Relaxed structures from a DFT study of the etch step (*Si)2(*SiH)Si(CH3) + H2O(g) → (*Si)2Si(CH3)(OH) + *SiH2 (H2O breaking the Si-Si dimer bond) on Si(100)-(2×1), with one H on each dimer atom

They can include metastable forms, forms that only their symmetry keeps from distorting, and reference structures, such as a clean host or a free molecule. Many lattices were held, and may come from another functional. Learned potentials proposed many of the starting structures, and made any amorphous part.

A slab (1 C, 26 H and 56 Si atoms), relaxed in r2SCAN+rVV10 with the first 32 atoms held:
83
Lattice="10.8715 0 0 0 10.8715 0 0 0 25" pbc="T T F"
H 0.806 0.806 6.005
H 6.239 0.804 6
H 1.912 1.912 6.005
H 7.35 1.914 6
H 3.524 3.524 6.005
H 8.957 3.522 6
H 4.63 4.63 6.005
H 10.068 4.632 6
H 0.804 6.239 6
H 6.242 6.242 6.005
H 7.348 7.348 6.005
H 1.914 7.35 6
H 3.522 8.957 6
H 8.959 8.959 6.005
H 4.632 10.068 6
H 10.066 10.066 6.005
Si 0 0 6.928
Si 5.436 0 6.928
Si 2.718 2.718 6.928
Si 8.154 2.718 6.928
Si 0 5.436 6.928
Si 5.436 5.436 6.928
Si 2.718 8.154 6.928
Si 8.154 8.154 6.928
Si 4.077 1.359 8.287
Si 9.513 1.359 8.287
Si 1.359 4.077 8.287
Si 6.795 4.077 8.287
Si 4.077 6.795 8.287
Si 9.513 6.795 8.287
Si 1.359 9.513 8.287
Si 6.795 9.513 8.287
Si 8.13 0.023 9.642
Si 5.459 2.694 9.641
Si 10.848 2.741 9.642
Si 8.177 5.413 9.642
Si 2.695 5.459 9.642
Si 0.023 8.13 9.642
Si 5.413 8.177 9.642
Si 2.741 10.849 9.642
Si 1.361 1.361 10.914
Si 4.077 4.076 10.913
Si 6.794 6.794 10.914
Si 9.512 9.511 10.914
Si 6.796 1.359 11.082
Si 9.512 4.076 11.081
Si 1.36 6.796 11.082
Si 4.076 9.512 11.082
Si 0.001 0 12.225
Si 2.72 2.718 12.23
Si 5.435 5.434 12.227
Si 8.153 8.153 12.229
Si 5.436 0 12.481
Si 8.154 2.718 12.483
Si 0.002 5.433 12.48
Si 2.72 8.152 12.483
Si 9.591 1.281 13.718
Si 4.003 1.436 13.72
Si 1.445 4.006 13.721
Si 6.715 4.152 13.72
Si 4.149 6.707 13.72
Si 9.436 6.869 13.719
Si 6.871 9.435 13.72
Si 1.283 9.59 13.718
Si 2.211 0.509 14.935
Si 0.51 2.213 14.931
Si 4.921 3.232 14.934
Si 7.644 5.942 14.935
Si 5.94 7.643 14.932
Si 10.364 8.662 14.933
Si 8.662 10.364 14.936
Si 3.215 4.938 14.97
H 2.584 0.132 16.331
H 0.131 2.582 16.328
H 5.302 2.853 16.329
H 8.02 5.567 16.332
H 5.568 8.02 16.329
H 10.741 8.286 16.329
H 8.288 10.74 16.332
C 2.734 5.424 16.727
H 1.968 6.205 16.71
H 2.335 4.564 17.272
H 3.601 5.807 17.273

A slab (1 C, 28 H, 1 O and 56 Si atoms), relaxed in r2SCAN+rVV10 with the first 32 atoms held:
86
Lattice="10.8715 0 0 0 10.8715 0 0 0 25" pbc="T T F"
H 0.806 0.806 6.005
H 6.239 0.804 6
H 1.912 1.912 6.005
H 7.35 1.914 6
H 3.524 3.524 6.005
H 8.957 3.522 6
H 4.63 4.63 6.005
H 10.068 4.632 6
H 0.804 6.239 6
H 6.242 6.242 6.005
H 7.348 7.348 6.005
H 1.914 7.35 6
H 3.522 8.957 6
H 8.959 8.959 6.005
H 4.632 10.068 6
H 10.066 10.066 6.005
Si 0 0 6.928
Si 5.436 0 6.928
Si 2.718 2.718 6.928
Si 8.154 2.718 6.928
Si 0 5.436 6.928
Si 5.436 5.436 6.928
Si 2.718 8.154 6.928
Si 8.154 8.154 6.928
Si 4.077 1.359 8.287
Si 9.513 1.359 8.287
Si 1.359 4.077 8.287
Si 6.795 4.077 8.287
Si 4.077 6.795 8.287
Si 9.513 6.795 8.287
Si 1.359 9.513 8.287
Si 6.795 9.513 8.287
Si 8.129 0.025 9.641
Si 5.46 2.695 9.642
Si 10.847 2.741 9.642
Si 8.174 5.413 9.642
Si 2.697 5.458 9.642
Si 0.025 8.13 9.641
Si 5.413 8.176 9.643
Si 2.741 10.847 9.641
Si 1.359 1.359 10.911
Si 4.08 4.077 10.915
Si 6.792 6.792 10.918
Si 9.513 9.514 10.91
Si 6.795 1.36 11.084
Si 9.509 4.076 11.081
Si 1.364 6.796 11.082
Si 4.077 9.512 11.083
Si 0 0.001 12.225
Si 2.72 2.715 12.222
Si 5.433 5.435 12.24
Si 8.154 8.156 12.223
Si 5.436 0 12.483
Si 8.15 2.719 12.487
Si 0.005 5.431 12.473
Si 2.726 8.15 12.489
Si 9.591 1.282 13.718
Si 4 1.438 13.719
Si 1.449 4.004 13.709
Si 6.711 4.149 13.735
Si 4.148 6.704 13.741
Si 9.444 6.873 13.705
Si 6.871 9.432 13.719
Si 1.284 9.591 13.715
Si 2.208 0.511 14.933
Si 0.509 2.218 14.927
Si 4.9 3.24 14.941
Si 7.657 5.95 14.923
Si 5.946 7.644 14.944
Si 10.365 8.661 14.93
Si 8.662 10.362 14.934
Si 3.188 4.947 14.993
H 2.581 0.134 16.329
H 0.128 2.592 16.323
H 5.289 2.803 16.321
H 8.088 5.586 16.312
H 5.592 8.039 16.339
H 10.741 8.282 16.325
H 8.289 10.733 16.331
H 1.781 6.176 16.606
C 2.591 5.446 16.705
H 2.203 4.579 17.248
H 3.406 5.883 17.284
H 5.832 4.398 17.624
O 5.67 5.328 17.821
H 6.539 5.737 17.755

A slab (1 C, 28 H, 1 O and 56 Si atoms), relaxed in r2SCAN+rVV10 with the first 32 atoms held:
86
Lattice="10.8715 0 0 0 10.8715 0 0 0 25" pbc="T T F"
H 0.806 0.806 6.005
H 6.239 0.804 6
H 1.912 1.912 6.005
H 7.35 1.914 6
H 3.524 3.524 6.005
H 8.957 3.522 6
H 4.63 4.63 6.005
H 10.068 4.632 6
H 0.804 6.239 6
H 6.242 6.242 6.005
H 7.348 7.348 6.005
H 1.914 7.35 6
H 3.522 8.957 6
H 8.959 8.959 6.005
H 4.632 10.068 6
H 10.066 10.066 6.005
Si 0 0 6.928
Si 5.436 0 6.928
Si 2.718 2.718 6.928
Si 8.154 2.718 6.928
Si 0 5.436 6.928
Si 5.436 5.436 6.928
Si 2.718 8.154 6.928
Si 8.154 8.154 6.928
Si 4.077 1.359 8.287
Si 9.513 1.359 8.287
Si 1.359 4.077 8.287
Si 6.795 4.077 8.287
Si 4.077 6.795 8.287
Si 9.513 6.795 8.287
Si 1.359 9.513 8.287
Si 6.795 9.513 8.287
Si 8.127 0.027 9.642
Si 0.001 2.733 9.643
Si 5.459 2.693 9.644
Si 8.161 5.42 9.637
Si 2.693 5.461 9.646
Si 0.02 8.134 9.639
Si 5.418 8.154 9.643
Si 2.734 10.864 9.642
Si 4.075 4.075 10.919
Si 9.51 9.515 10.912
Si 1.395 1.387 10.964
Si 9.518 4.082 11.03
Si 6.77 6.76 10.956
Si 4.068 9.503 11.038
Si 6.791 1.36 11.086
Si 1.355 6.804 11.08
Si 0.003 0.01 12.224
Si 8.141 8.152 12.221
Si 2.761 2.766 12.313
Si 5.398 5.39 12.298
Si 8.184 2.746 12.437
Si 10.836 5.444 12.445
Si 5.402 10.842 12.442
Si 2.715 8.181 12.462
Si 9.587 1.301 13.694
Si 1.377 4.05 13.725
Si 6.76 4.12 13.741
Si 4.117 6.747 13.724
Si 9.423 6.878 13.711
Si 6.849 9.436 13.695
Si 1.274 9.602 13.722
Si 4.029 1.394 13.753
Si 0.492 2.223 14.934
Si 7.645 5.948 14.942
Si 5.936 7.651 14.93
Si 10.316 8.7 14.908
Si 8.631 10.391 14.894
Si 2.197 0.517 14.953
H 6.789 1.381 14.97
Si 5.723 2.431 15.006
Si 2.784 5.355 15.078
O 3.716 4.19 15.826
H 1.516 7.269 16.034
H 0.097 2.586 16.328
H 8.029 5.595 16.343
H 5.576 8.033 16.33
H 10.622 8.375 16.331
H 8.287 10.736 16.304
H 2.543 0.138 16.355
C 1.986 6.367 16.426
H 5.533 2.657 16.46
H 4.179 4.453 16.628
H 1.231 5.799 16.978
H 2.761 6.689 17.131

A slab (1 C, 28 H, 1 O and 56 Si atoms), relaxed in r2SCAN+rVV10 with the first 32 atoms held:
86
Lattice="10.8715 0 0 0 10.8715 0 0 0 25" pbc="T T F"
H 0.806 0.806 6.005
H 6.239 0.804 6
H 1.912 1.912 6.005
H 7.35 1.914 6
H 3.524 3.524 6.005
H 8.957 3.522 6
H 4.63 4.63 6.005
H 10.068 4.632 6
H 0.804 6.239 6
H 6.242 6.242 6.005
H 7.348 7.348 6.005
H 1.914 7.35 6
H 3.522 8.957 6
H 8.959 8.959 6.005
H 4.632 10.068 6
H 10.066 10.066 6.005
Si 0 0 6.928
Si 5.436 0 6.928
Si 2.718 2.718 6.928
Si 8.154 2.718 6.928
Si 0 5.436 6.928
Si 5.436 5.436 6.928
Si 2.718 8.154 6.928
Si 8.154 8.154 6.928
Si 4.077 1.359 8.287
Si 9.513 1.359 8.287
Si 1.359 4.077 8.287
Si 6.795 4.077 8.287
Si 4.077 6.795 8.287
Si 9.513 6.795 8.287
Si 1.359 9.513 8.287
Si 6.795 9.513 8.287
Si 8.13 0.025 9.641
Si 5.46 2.695 9.642
Si 10.846 2.741 9.642
Si 8.174 5.413 9.642
Si 2.697 5.459 9.642
Si 0.025 8.13 9.641
Si 5.412 8.176 9.643
Si 2.742 10.847 9.642
Si 1.359 1.359 10.911
Si 4.079 4.077 10.916
Si 6.791 6.792 10.919
Si 9.512 9.513 10.91
Si 6.795 1.36 11.083
Si 9.508 4.077 11.081
Si 1.364 6.797 11.081
Si 4.076 9.511 11.084
Si 0 -0.001 12.225
Si 2.718 2.717 12.223
Si 5.432 5.435 12.241
Si 8.152 8.157 12.223
Si 5.437 0 12.482
Si 8.15 2.718 12.487
Si 0.004 5.433 12.473
Si 2.724 8.15 12.489
Si 9.591 1.281 13.717
Si 3.999 1.437 13.716
Si 1.447 4.005 13.71
Si 6.712 4.15 13.734
Si 4.147 6.706 13.74
Si 9.443 6.874 13.704
Si 6.871 9.432 13.721
Si 1.283 9.591 13.718
Si 2.208 0.511 14.934
Si 0.509 2.217 14.926
Si 4.9 3.239 14.937
Si 7.655 5.952 14.921
Si 5.943 7.647 14.948
Si 10.364 8.662 14.931
Si 8.661 10.365 14.935
Si 3.189 4.948 14.99
H 2.583 0.136 16.33
H 0.13 2.589 16.323
H 5.285 2.806 16.32
H 8.093 5.581 16.305
H 5.589 8.034 16.344
H 10.737 8.28 16.326
H 8.288 10.741 16.331
H 1.809 6.179 16.63
C 2.614 5.442 16.712
H 2.227 4.576 17.256
H 3.439 5.873 17.283
H 5.662 4.338 17.657
H 6.611 5.524 17.715
O 5.684 5.287 17.829

A slab (1 C, 28 H, 1 O and 56 Si atoms), relaxed in r2SCAN+rVV10 with the first 32 atoms held:
86
Lattice="10.8715 0 0 0 10.8715 0 0 0 25" pbc="T T F"
H 0.806 0.806 6.005
H 6.239 0.804 6
H 1.912 1.912 6.005
H 7.35 1.914 6
H 3.524 3.524 6.005
H 8.957 3.522 6
H 4.63 4.63 6.005
H 10.068 4.632 6
H 0.804 6.239 6
H 6.242 6.242 6.005
H 7.348 7.348 6.005
H 1.914 7.35 6
H 3.522 8.957 6
H 8.959 8.959 6.005
H 4.632 10.068 6
H 10.066 10.066 6.005
Si 0 0 6.928
Si 5.436 0 6.928
Si 2.718 2.718 6.928
Si 8.154 2.718 6.928
Si 0 5.436 6.928
Si 5.436 5.436 6.928
Si 2.718 8.154 6.928
Si 8.154 8.154 6.928
Si 4.077 1.359 8.287
Si 9.513 1.359 8.287
Si 1.359 4.077 8.287
Si 6.795 4.077 8.287
Si 4.077 6.795 8.287
Si 9.513 6.795 8.287
Si 1.359 9.513 8.287
Si 6.795 9.513 8.287
Si 8.129 0.024 9.641
Si 5.458 2.694 9.642
Si 10.849 2.742 9.643
Si 8.179 5.412 9.641
Si 2.695 5.456 9.642
Si 0.023 8.129 9.641
Si 5.413 8.179 9.642
Si 2.741 10.851 9.642
Si 1.362 1.364 10.919
Si 4.075 4.073 10.916
Si 6.796 6.795 10.911
Si 9.51 9.511 10.91
Si 6.795 1.36 11.083
Si 9.512 4.076 11.083
Si 1.358 6.791 11.081
Si 4.077 9.516 11.081
Si 10.868 0.001 12.22
Si 2.717 2.722 12.243
Si 5.438 5.434 12.22
Si 8.153 8.153 12.227
Si 5.435 0.003 12.486
Si 8.154 2.717 12.484
Si 0.003 5.429 12.486
Si 2.722 8.15 12.474
Si 9.595 1.282 13.719
Si 4.004 1.44 13.736
Si 1.446 4.008 13.741
Si 6.715 4.155 13.717
Si 4.151 6.706 13.707
Si 9.435 6.868 13.717
Si 6.872 9.436 13.719
Si 1.279 9.583 13.702
Si 2.2 0.498 14.924
Si 0.506 2.21 14.947
Si 4.913 3.254 14.938
Si 7.642 5.945 14.933
Si 5.937 7.644 14.925
Si 10.364 8.66 14.928
Si 8.664 10.364 14.933
Si 3.205 4.968 14.988
H 2.566 0.061 16.309
H 0.116 2.564 16.343
H 5.343 2.872 16.323
H 8.017 5.571 16.329
H 5.561 8.021 16.322
H 10.746 8.287 16.324
H 8.294 10.735 16.331
H 1.974 6.359 16.616
C 2.716 5.559 16.705
H 3.585 5.96 17.235
H 2.295 4.74 17.291
H 3.786 2.443 17.614
H 2.544 1.581 17.778
O 2.842 2.496 17.805

A slab (1 C, 28 H, 1 O and 56 Si atoms), relaxed in r2SCAN+rVV10 with the first 32 atoms held:
86
Lattice="10.8715 0 0 0 10.8715 0 0 0 25" pbc="T T F"
H 0.806 0.806 6.005
H 6.239 0.804 6
H 1.912 1.912 6.005
H 7.35 1.914 6
H 3.524 3.524 6.005
H 8.957 3.522 6
H 4.63 4.63 6.005
H 10.068 4.632 6
H 0.804 6.239 6
H 6.242 6.242 6.005
H 7.348 7.348 6.005
H 1.914 7.35 6
H 3.522 8.957 6
H 8.959 8.959 6.005
H 4.632 10.068 6
H 10.066 10.066 6.005
Si 0 0 6.928
Si 5.436 0 6.928
Si 2.718 2.718 6.928
Si 8.154 2.718 6.928
Si 0 5.436 6.928
Si 5.436 5.436 6.928
Si 2.718 8.154 6.928
Si 8.154 8.154 6.928
Si 4.077 1.359 8.287
Si 9.513 1.359 8.287
Si 1.359 4.077 8.287
Si 6.795 4.077 8.287
Si 4.077 6.795 8.287
Si 9.513 6.795 8.287
Si 1.359 9.513 8.287
Si 6.795 9.513 8.287
Si 8.13 0.025 9.64
Si 5.46 2.695 9.642
Si 10.848 2.741 9.642
Si 8.175 5.413 9.642
Si 2.697 5.458 9.642
Si 0.025 8.13 9.641
Si 5.412 8.176 9.643
Si 2.742 10.847 9.642
Si 1.36 1.358 10.912
Si 4.08 4.077 10.916
Si 6.791 6.792 10.917
Si 9.512 9.514 10.909
Si 6.794 1.359 11.082
Si 9.508 4.075 11.081
Si 1.364 6.797 11.08
Si 4.077 9.512 11.084
Si 2.72 2.716 12.224
Si 5.433 5.435 12.24
Si 8.152 8.157 12.221
Si 0 10.87 12.225
Si 5.437 0 12.483
Si 8.15 2.717 12.486
Si 0.005 5.431 12.471
Si 2.725 8.15 12.487
Si 9.59 1.28 13.718
Si 4 1.438 13.72
Si 1.447 4.005 13.709
Si 6.713 4.149 13.733
Si 4.147 6.706 13.738
Si 9.444 6.874 13.7
Si 6.871 9.431 13.719
Si 1.284 9.59 13.717
Si 2.208 0.511 14.934
Si 0.508 2.216 14.925
Si 4.901 3.241 14.94
Si 7.657 5.953 14.918
Si 5.943 7.646 14.946
Si 10.365 8.659 14.929
Si 8.663 10.36 14.933
Si 3.189 4.949 14.988
H 2.58 0.134 16.33
H 0.13 2.59 16.322
H 5.288 2.819 16.326
H 8.094 5.585 16.303
H 5.59 8.034 16.342
H 10.734 8.275 16.325
H 8.294 10.725 16.332
H 1.803 6.176 16.627
C 2.613 5.445 16.708
H 2.233 4.576 17.255
H 3.436 5.882 17.277
H 5.667 4.408 17.695
H 6.597 5.61 17.695
O 5.672 5.366 17.806

A slab (1 C, 28 H, 1 O and 56 Si atoms), relaxed in r2SCAN+rVV10 with the first 32 atoms held:
86
Lattice="10.8715 0 0 0 10.8715 0 0 0 25" pbc="T T F"
H 0.806 0.806 6.005
H 6.239 0.804 6
H 1.912 1.912 6.005
H 7.35 1.914 6
H 3.524 3.524 6.005
H 8.957 3.522 6
H 4.63 4.63 6.005
H 10.068 4.632 6
H 0.804 6.239 6
H 6.242 6.242 6.005
H 7.348 7.348 6.005
H 1.914 7.35 6
H 3.522 8.957 6
H 8.959 8.959 6.005
H 4.632 10.068 6
H 10.066 10.066 6.005
Si 0 0 6.928
Si 5.436 0 6.928
Si 2.718 2.718 6.928
Si 8.154 2.718 6.928
Si 0 5.436 6.928
Si 5.436 5.436 6.928
Si 2.718 8.154 6.928
Si 8.154 8.154 6.928
Si 4.077 1.359 8.287
Si 9.513 1.359 8.287
Si 1.359 4.077 8.287
Si 6.795 4.077 8.287
Si 4.077 6.795 8.287
Si 9.513 6.795 8.287
Si 1.359 9.513 8.287
Si 6.795 9.513 8.287
Si 8.127 0.026 9.642
Si 0 2.734 9.642
Si 5.46 2.694 9.644
Si 8.161 5.419 9.641
Si 2.693 5.461 9.646
Si 0.02 8.133 9.638
Si 5.422 8.151 9.644
Si 2.735 10.864 9.637
Si 4.077 4.077 10.919
Si 9.509 9.513 10.912
Si 1.394 1.384 10.956
Si 9.523 4.085 11.035
Si 6.767 6.756 10.965
Si 4.073 9.507 11.03
Si 6.795 1.362 11.086
Si 1.352 6.8 11.079
Si 0.002 0.011 12.219
Si 8.145 8.148 12.225
Si 2.762 2.757 12.3
Si 5.389 5.391 12.312
Si 8.185 2.752 12.439
Si 2.711 8.19 12.446
Si 5.409 10.84 12.437
Si 10.845 5.438 12.457
Si 9.589 1.302 13.691
Si 4.033 1.392 13.741
Si 1.404 4.039 13.726
Si 4.107 6.776 13.723
Si 9.425 6.875 13.721
Si 6.853 9.435 13.695
Si 1.275 9.601 13.712
Si 6.76 4.121 13.751
Si 2.204 0.509 14.941
Si 0.501 2.217 14.927
Si 5.933 7.657 14.936
Si 10.324 8.706 14.906
Si 8.635 10.393 14.892
H 6.774 1.357 14.964
Si 5.725 2.426 15.003
Si 7.639 5.951 14.952
Si 2.805 5.368 15.075
O 3.969 4.425 15.811
H 0.927 6.675 16.06
H 2.552 0.128 16.344
H 0.117 2.575 16.328
H 5.571 8.046 16.332
H 10.649 8.402 16.33
H 8.292 10.739 16.302
H 8.022 5.604 16.353
C 1.826 6.186 16.436
H 5.504 2.613 16.459
H 3.708 3.956 16.609
H 2.423 6.931 16.972
H 1.501 5.422 17.152

A slab (1 C, 28 H, 1 O and 56 Si atoms), relaxed in r2SCAN+rVV10 with the first 32 atoms held:
86
Lattice="10.8715 0 0 0 10.8715 0 0 0 25" pbc="T T F"
H 0.806 0.806 6.005
H 6.239 0.804 6
H 1.912 1.912 6.005
H 7.35 1.914 6
H 3.524 3.524 6.005
H 8.957 3.522 6
H 4.63 4.63 6.005
H 10.068 4.632 6
H 0.804 6.239 6
H 6.242 6.242 6.005
H 7.348 7.348 6.005
H 1.914 7.35 6
H 3.522 8.957 6
H 8.959 8.959 6.005
H 4.632 10.068 6
H 10.066 10.066 6.005
Si 0 0 6.928
Si 5.436 0 6.928
Si 2.718 2.718 6.928
Si 8.154 2.718 6.928
Si 0 5.436 6.928
Si 5.436 5.436 6.928
Si 2.718 8.154 6.928
Si 8.154 8.154 6.928
Si 4.077 1.359 8.287
Si 9.513 1.359 8.287
Si 1.359 4.077 8.287
Si 6.795 4.077 8.287
Si 4.077 6.795 8.287
Si 9.513 6.795 8.287
Si 1.359 9.513 8.287
Si 6.795 9.513 8.287
Si 8.131 0.023 9.639
Si 0.001 2.735 9.641
Si 5.458 2.694 9.642
Si 8.161 5.421 9.639
Si 2.692 5.462 9.646
Si 0.024 8.13 9.641
Si 5.418 8.154 9.642
Si 2.733 10.863 9.644
Si 4.076 4.077 10.917
Si 9.511 9.512 10.911
Si 1.392 1.389 10.961
Si 9.531 4.092 11.031
Si 6.767 6.764 10.955
Si 4.059 9.49 11.04
Si 6.795 1.359 11.076
Si 1.357 6.8 11.088
Si 0.003 0.009 12.219
Si 8.142 8.15 12.221
Si 2.752 2.775 12.306
Si 5.391 5.398 12.297
Si 8.197 2.744 12.419
Si 5.407 10.832 12.421
Si 10.852 5.439 12.466
Si 2.719 8.162 12.483
Si 9.592 1.307 13.687
Si 4.018 1.378 13.713
Si 6.784 4.134 13.709
Si 9.426 6.883 13.717
Si 6.84 9.431 13.689
Si 1.266 9.6 13.72
Si 1.408 4.054 13.76
Si 4.117 6.718 13.766
Si 2.199 0.51 14.948
Si 0.496 2.22 14.937
Si 5.714 2.447 14.938
Si 7.65 5.949 14.948
Si 5.938 7.649 14.941
Si 10.29 8.726 14.908
Si 8.612 10.408 14.875
H 6.746 1.401 15.175
Si 2.728 5.414 15.181
H 1.613 7.552 15.809
H 4.098 3.806 16.133
H 2.567 0.13 16.343
H 0.101 2.561 16.336
H 5.333 2.838 16.329
O 3.505 4.538 16.339
H 8.034 5.577 16.341
C 1.751 6.572 16.261
H 5.594 8.042 16.339
H 10.556 8.447 16.345
H 8.27 10.754 16.286
H 0.772 6.175 16.541
H 2.34 6.704 17.173

A slab (1 C, 28 H, 1 O and 56 Si atoms), relaxed in r2SCAN+rVV10 with the first 32 atoms held:
86
Lattice="10.8715 0 0 0 10.8715 0 0 0 25" pbc="T T F"
H 0.806 0.806 6.006
H 6.239 0.804 6
H 1.912 1.912 6.006
H 7.35 1.914 6
H 3.524 3.524 6.006
H 8.957 3.522 6
H 4.63 4.63 6.006
H 10.068 4.632 6
H 0.804 6.239 6
H 6.242 6.242 6.006
H 7.348 7.348 6.006
H 1.914 7.35 6
H 3.522 8.957 6
H 8.959 8.959 6.006
H 4.632 10.068 6
H 10.066 10.066 6.006
Si 0 0 6.928
Si 5.436 0 6.928
Si 2.718 2.718 6.928
Si 8.154 2.718 6.928
Si 0 5.436 6.928
Si 5.436 5.436 6.928
Si 2.718 8.154 6.928
Si 8.154 8.154 6.928
Si 4.077 1.359 8.287
Si 9.513 1.359 8.287
Si 1.359 4.077 8.287
Si 6.795 4.077 8.287
Si 4.077 6.795 8.287
Si 9.513 6.795 8.287
Si 1.359 9.513 8.287
Si 6.795 9.513 8.287
Si 8.127 0.027 9.643
Si 0.003 2.732 9.644
Si 5.459 2.694 9.645
Si 8.161 5.42 9.639
Si 2.693 5.461 9.646
Si 0.021 8.133 9.639
Si 5.421 8.153 9.644
Si 2.735 10.864 9.641
Si 4.076 4.076 10.921
Si 9.511 9.514 10.912
Si 1.397 1.386 10.964
Si 9.52 4.082 11.031
Si 6.769 6.759 10.959
Si 4.071 9.504 11.036
Si 6.793 1.361 11.088
Si 1.355 6.803 11.08
Si 0.004 0.009 12.223
Si 8.143 8.15 12.222
Si 2.764 2.762 12.313
Si 5.395 5.391 12.304
Si 8.186 2.747 12.439
Si 10.839 5.441 12.447
Si 5.405 10.842 12.441
Si 2.715 8.183 12.458
Si 9.59 1.3 13.695
Si 1.381 4.044 13.725
Si 6.76 4.119 13.745
Si 4.112 6.753 13.728
Si 9.425 6.876 13.714
Si 6.852 9.436 13.694
Si 1.276 9.6 13.72
Si 4.033 1.392 13.754
Si 0.496 2.217 14.936
Si 7.644 5.947 14.944
Si 5.936 7.652 14.93
Si 10.319 8.7 14.907
Si 8.632 10.391 14.894
Si 2.202 0.511 14.953
H 6.797 1.374 14.953
Si 5.73 2.425 15.006
Si 2.792 5.344 15.076
O 3.76 4.194 15.804
H 1.399 7.151 16.077
H 0.106 2.579 16.332
H 8.026 5.598 16.346
H 5.578 8.036 16.33
H 10.628 8.379 16.331
H 8.289 10.735 16.305
H 2.547 0.127 16.354
C 1.965 6.298 16.449
H 5.549 2.635 16.464
H 4.161 4.433 16.645
H 1.285 5.661 17.024
H 2.731 6.691 17.128
